Relaxed structures: LiZrMn2Se6

One point defect at a time was put into LiZrMn2Se6: Se-on-Mn antisite; Zr-on-Se antisite (next to 3 Li and 3 Mn); Se vacancy (next to 3 Mn). The perfect cell has 30 atoms. Its lattice was held, and the atoms relaxed.

A neutral Se-on-Mn antisite in LiZrMn2Se6 (P-3m1), 30-atom cell, spin-polarized, relaxed in r2SCAN+rVV10:
{"group": "P31m", "cell": {"a": 6.391, "c": 18.176}, "sites": [["Li", "1a", 0, 0, 0.0024], ["Li", "2b", "1/3", "2/3", 0.9971], ["Mn", "1a", 0, 0, 0.8266], ["Mn", "2b", "1/3", "2/3", 0.1677], ["Mn", "2b", "1/3", "2/3", 0.8265], ["Se", "1a", 0, 0, 0.1827], ["Se", "3c", 0, 0.3336, 0.4134], ["Se", "3c", 0, 0.3342, 0.7528], ["Se", "3c", 0, 0.3439, 0.0865], ["Se", "3c", 0, 0.66, 0.2501], ["Se", "3c", 0, 0.6668, 0.5907], ["Se", "3c", 0, 0.6682, 0.9063], ["Zr", "1a", 0, 0, 0.5021], ["Zr", "2b", "1/3", "2/3", 0.502]]}

A neutral Se-on-Mn antisite in LiZrMn2Se6 (P-3m1), 30-atom cell, spin-polarized, relaxed in rVV10:
{"group": "P31m", "cell": {"a": 6.443, "c": 18.169}, "sites": [["Li", "1a", 0, 0, 0.0036], ["Li", "2b", "1/3", "2/3", 0.9962], ["Mn", "1a", 0, 0, 0.8253], ["Mn", "2b", "1/3", "2/3", 0.1682], ["Mn", "2b", "1/3", "2/3", 0.8249], ["Se", "1a", 0, 0, 0.1873], ["Se", "3c", 0, 0.3334, 0.4115], ["Se", "3c", 0, 0.3336, 0.7514], ["Se", "3c", 0, 0.3457, 0.0868], ["Se", "3c", 0, 0.649, 0.2526], ["Se", "3c", 0, 0.6666, 0.5926], ["Se", "3c", 0, 0.669, 0.9049], ["Zr", "1a", 0, 0, 0.5023], ["Zr", "2b", "1/3", "2/3", 0.5019]]}

A neutral Zr-on-Se antisite (next to 3 Li and 3 Mn) in LiZrMn2Se6 (P-3m1), 30-atom cell, spin-polarized, relaxed in r2SCAN+rVV10:
{"group": "P31m", "cell": {"a": 6.391, "c": 18.176}, "sites": [["Li", "3c", 0, 0.6273, 0.9899], ["Mn", "3c", 0, 0.6107, 0.1768], ["Mn", "3c", 0, 0.6695, 0.8266], ["Se", "1a", 0, 0, 0.4129], ["Se", "1a", 0, 0, 0.7501], ["Se", "2b", "1/3", "2/3", 0.0841], ["Se", "2b", "1/3", "2/3", 0.411], ["Se", "2b", "1/3", "2/3", 0.7547], ["Se", "3c", 0, 0.2879, 0.244], ["Se", "3c", 0, 0.3193, 0.9103], ["Se", "3c", 0, 0.3336, 0.5889], ["Zr", "1a", 0, 0, 0.1273], ["Zr", "3c", 0, 0.6666, 0.5002]]}

A neutral Zr-on-Se antisite (next to 3 Li and 3 Mn) in LiZrMn2Se6 (P-3m1), 30-atom cell, spin-polarized, relaxed in rVV10:
{"group": "P31m", "cell": {"a": 6.443, "c": 18.169}, "sites": [["Li", "3c", 0, 0.633, 0.9909], ["Mn", "3c", 0, 0.6198, 0.176], ["Mn", "3c", 0, 0.6692, 0.826], ["Se", "1a", 0, 0, 0.4105], ["Se", "1a", 0, 0, 0.7499], ["Se", "2b", "1/3", "2/3", 0.0867], ["Se", "2b", "1/3", "2/3", 0.4085], ["Se", "2b", "1/3", "2/3", 0.7539], ["Se", "3c", 0, 0.2948, 0.2446], ["Se", "3c", 0, 0.3209, 0.9108], ["Se", "3c", 0, 0.3336, 0.5902], ["Zr", "1a", 0, 0, 0.1264], ["Zr", "3c", 0, 0.6665, 0.4997]]}

A neutral Se vacancy (next to 3 Mn) in LiZrMn2Se6 (P-3m1), 30-atom cell, spin-polarized, relaxed in r2SCAN+rVV10:
{"group": "P31m", "cell": {"a": 6.391, "c": 18.176}, "sites": [["Li", "3c", 0, 0.6625, 0], ["Mn", "3c", 0, 0.6438, 0.8303], ["Mn", "3c", 0, 0.6678, 0.1717], ["Se", "1a", 0, 0, 0.0935], ["Se", "1a", 0, 0, 0.412], ["Se", "2b", "1/3", "2/3", 0.0896], ["Se", "2b", "1/3", "2/3", 0.4123], ["Se", "2b", "1/3", "2/3", 0.7514], ["Se", "3c", 0, 0.3131, 0.907], ["Se", "3c", 0, 0.3328, 0.5897], ["Se", "3c", 0, 0.3371, 0.2458], ["Zr", "3c", 0, 0.6665, 0.5007]]}

A neutral Se vacancy (next to 3 Mn) in LiZrMn2Se6 (P-3m1), 30-atom cell, spin-polarized, relaxed in rVV10:
{"group": "P31m", "cell": {"a": 6.443, "c": 18.169}, "sites": [["Li", "3c", 0, 0.6616, 0.0001], ["Mn", "3c", 0, 0.642, 0.8282], ["Mn", "3c", 0, 0.6686, 0.1736], ["Se", "1a", 0, 0, 0.0939], ["Se", "1a", 0, 0, 0.4102], ["Se", "2b", "1/3", "2/3", 0.0908], ["Se", "2b", "1/3", "2/3", 0.4104], ["Se", "2b", "1/3", "2/3", 0.7492], ["Se", "3c", 0, 0.3123, 0.9056], ["Se", "3c", 0, 0.3325, 0.5916], ["Se", "3c", 0, 0.3367, 0.2477], ["Zr", "3c", 0, 0.6664, 0.5008]]}
